Relaxed point defects in Bi2SeS2 (Pnma)

Each is one defect in a periodic cell, named by the atoms that it adds and removes. Nearby atoms may have rearranged, and its site needn't be the most stable one. Unless it was free, the lattice is the bulk crystal's, which may come from another functional.

S in place of one Bi atom (Bi23S25Se12, charge +1), loosely relaxed in r2SCAN+rVV10:
60
Lattice="0 0 11.2587 11.7376 0 0 0 12.0858 0" pbc="T T T"
Bi 1.78 3.025 0.338
Bi 1.834 7.083 0.358
Bi 1.829 11.057 0.352
Se 7.259 2.987 0.585
Se 7.416 6.941 0.766
Se 7.413 11.137 0.76
S 11.181 3.026 1.483
S 11.191 7.043 1.473
S 11.184 11.102 1.468
Bi 5.774 0.979 1.806
Bi 5.768 5.02 1.794
S 2.523 1.019 2.109
S 2.523 5.028 2.11
S 2.47 9.07 2.135
Bi 6.07 9.05 2.111
S 8.057 4.675 3.542
Bi 0.287 1.047 3.638
S 8.068 1.363 3.558
Bi 0.283 5.045 3.635
Bi 0.202 9.087 3.592
S 8.3 9.057 3.575
S 5.295 3.022 4.198
S 5.276 7.035 4.207
S 5.286 11.083 4.206
S 7.334 3.01 4.609
Se 1.541 7.097 5.04
Se 1.549 11.086 5.037
Se 1.584 3.049 5.058
Bi 7.622 7 5.341
Bi 7.629 11.074 5.35
Bi 4.058 9.07 5.927
Bi 4.088 0.957 6.136
Bi 4.076 5.108 6.139
Se 10.219 0.958 6.201
Se 10.211 5.038 6.198
Se 10.237 9.045 6.248
S 6.522 9.06 6.975
S 6.475 0.952 7.143
S 6.47 5.112 7.141
Bi 11.459 3.004 7.63
Bi 11.54 7.004 7.614
Bi 11.55 11.083 7.608
S 3.478 3.025 7.814
S 3.508 7.132 7.807
S 3.514 11.013 7.804
Bi 5.843 3.023 9.125
S 9.243 3.026 9.155
S 9.297 7.057 9.168
S 9.302 11.076 9.164
Bi 5.789 7.08 9.256
Bi 5.782 11.073 9.257
S 0.595 1.021 9.811
S 0.596 5.026 9.809
S 0.616 9.063 9.856
Se 4.369 1.019 10.526
Se 4.366 5.068 10.521
Se 4.422 9.087 10.704
Bi 9.957 0.995 10.892
Bi 9.961 5.045 10.895
Bi 9.988 9.069 10.911

Se in place of one Bi atom (Bi23S24Se13, charge +1), loosely relaxed in r2SCAN+rVV10:
60
Lattice="0 0 11.2587 11.7376 0 0 0 12.0858 0" pbc="T T T"
Bi 1.819 3.005 0.351
Bi 1.842 7.057 0.363
Bi 1.82 11.108 0.355
Se 7.377 2.798 0.697
Se 7.353 7.028 0.667
Se 7.376 11.236 0.716
S 11.171 3.022 1.429
S 11.184 7.056 1.428
S 11.17 11.089 1.438
S 2.462 1.013 2.121
Se 6.586 0.976 2.071
S 2.472 5.028 2.114
Bi 5.992 5.001 2.102
S 2.475 9.072 2.115
Bi 5.981 9.054 2.114
Bi 0.221 1.028 3.543
S 8.297 0.99 3.526
S 8.279 5.001 3.497
S 8.274 9.07 3.498
Bi 0.217 5.053 3.592
Bi 0.215 9.089 3.592
S 5.298 7.03 4.104
S 5.286 3.023 4.191
S 5.291 11.073 4.179
Se 1.476 3.038 5.038
Se 1.508 7.074 5.012
Se 1.475 11.109 5.035
Bi 7.696 7.037 5.228
Bi 7.61 3.109 5.363
Bi 7.612 10.965 5.359
Bi 4.048 1.013 5.899
Bi 4.034 5.031 5.987
Bi 4.034 9.078 5.988
Se 10.129 0.987 6.204
Se 10.218 5.041 6.224
Se 10.217 9.017 6.22
S 6.407 1.007 7.045
S 6.447 5.038 7.023
S 6.448 9.046 7.018
Bi 11.453 2.993 7.637
Bi 11.561 7.031 7.648
Bi 11.448 11.071 7.638
S 3.433 3.019 7.718
S 3.439 11.082 7.72
S 3.488 7.057 7.754
S 9.296 7.052 9.138
Bi 5.62 2.983 9.2
S 9.211 3.042 9.166
Bi 5.629 11.149 9.196
S 9.208 11.059 9.162
Bi 5.737 7.069 9.298
S 0.587 1.002 9.771
S 0.586 5.027 9.79
S 0.587 9.072 9.792
Se 4.407 5.05 10.642
Se 4.409 9.097 10.644
Se 4.375 1.017 10.689
Bi 9.947 1.004 10.876
Bi 9.965 5.063 10.892
Bi 9.968 9.029 10.888

Bi in place of one S atom (Bi25S23Se12, charge -1), loosely relaxed in r2SCAN+rVV10:
60
Lattice="0 0 11.2587 11.7376 0 0 0 12.0858 0" pbc="T T T"
Bi 1.858 3.055 0.348
Bi 1.814 7.059 0.376
Bi 1.855 11.062 0.351
Se 7.312 3.017 0.588
Se 7.335 7.01 0.613
Se 7.313 11.009 0.587
S 11.196 3.025 1.438
S 11.146 7.053 1.441
S 11.194 11.097 1.437
Bi 5.93 0.979 2.019
Bi 6.001 5.021 2.02
Bi 6.01 9.026 2.02
S 2.525 1.011 2.093
S 2.432 5.045 2.151
S 2.421 9.065 2.15
Bi 8.638 1.002 3.258
S 8.265 5.076 3.513
S 8.272 9.003 3.517
Bi 0.288 1.038 3.599
Bi 0.155 5.06 3.606
Bi 0.144 9.095 3.608
S 5.316 3.022 4.217
S 5.254 7.043 4.211
S 5.322 11.057 4.215
Se 1.514 3.101 5.023
Se 1.465 7.083 5.005
Se 1.512 11.052 5.026
Bi 7.74 3.039 5.261
Bi 7.633 7.031 5.287
Bi 7.747 11.03 5.264
Bi 4.116 1.017 6.003
Bi 4.029 5.04 6.018
Bi 4.028 9.073 6.01
Se 10.313 0.984 6.275
Se 10.237 5.013 6.264
Se 10.23 9.048 6.274
S 6.471 1 7.104
S 6.364 5.135 7.176
S 6.363 8.976 7.165
S 3.43 3.013 7.741
Bi 11.586 3.009 7.677
Bi 11.557 7.028 7.656
Bi 11.592 11.049 7.663
S 3.43 11.091 7.74
S 3.332 7.055 7.769
S 9.308 3.024 9.135
S 9.282 7.049 9.142
S 9.311 11.079 9.14
Bi 5.706 3.048 9.227
Bi 5.618 7.063 9.193
Bi 5.694 11.081 9.217
S 0.611 1.015 9.826
S 0.579 5.046 9.837
S 0.585 9.048 9.841
Se 4.345 1.031 10.55
Se 4.307 5.02 10.655
Se 4.305 9.119 10.663
Bi 9.957 1.001 10.886
Bi 9.92 5.032 10.903
Bi 9.924 9.055 10.895

Bi in place of one Se atom (Bi25S24Se11, charge -1), relaxed in r2SCAN+rVV10:
60
Lattice="0 0 11.2587 11.7376 0 0 0 12.0858 0" pbc="T T T"
Bi 1.843 3.034 0.344
Bi 1.835 7.063 0.342
Bi 1.835 11.075 0.345
Bi 7.563 2.997 0.564
Se 7.364 7.037 0.658
Se 7.37 11.025 0.651
S 11.173 3.021 1.401
S 11.163 7.072 1.405
S 11.166 11.068 1.405
Bi 5.937 0.938 1.998
Bi 5.934 5.054 2.012
S 2.43 0.992 2.114
S 2.425 5.055 2.113
Bi 6.039 9.041 2.051
S 2.468 9.064 2.124
S 8.218 0.977 3.544
S 8.215 5.051 3.548
Bi 0.153 1.023 3.565
Bi 0.146 5.07 3.573
Bi 0.199 9.089 3.578
S 8.277 9.061 3.556
S 5.245 3.016 4.233
S 5.264 7.107 4.305
S 5.27 11.022 4.307
Se 1.482 3.052 4.907
Se 1.504 7.07 4.993
Se 1.506 11.111 4.989
Bi 7.633 3.006 5.269
Bi 7.658 7.026 5.313
Bi 7.658 11.065 5.312
Bi 4.022 5.023 6.044
Bi 4.064 9.069 6.034
Bi 4.026 1.032 6.051
Se 10.282 0.998 6.238
Se 10.275 5.005 6.232
Se 10.266 9.035 6.218
S 6.43 1.021 7.121
S 6.428 5.032 7.11
S 6.428 9.064 7.176
Bi 11.693 3.002 7.606
Bi 11.575 7.027 7.622
Bi 11.576 11.054 7.619
S 3.28 3.025 7.726
S 3.427 7.03 7.799
S 3.425 11.107 7.805
S 9.407 3.021 9.07
S 9.29 7.05 9.094
S 9.295 11.068 9.09
Bi 5.698 7.058 9.249
Bi 5.729 3.039 9.276
Bi 5.694 11.092 9.252
S 0.682 0.996 9.761
S 0.671 5.035 9.771
S 0.59 9.061 9.793
Se 4.335 1.037 10.647
Se 4.324 5.061 10.649
Se 4.362 9.083 10.656
Bi 10.01 0.984 10.819
Bi 9.995 5.031 10.833
Bi 9.937 9.051 10.854
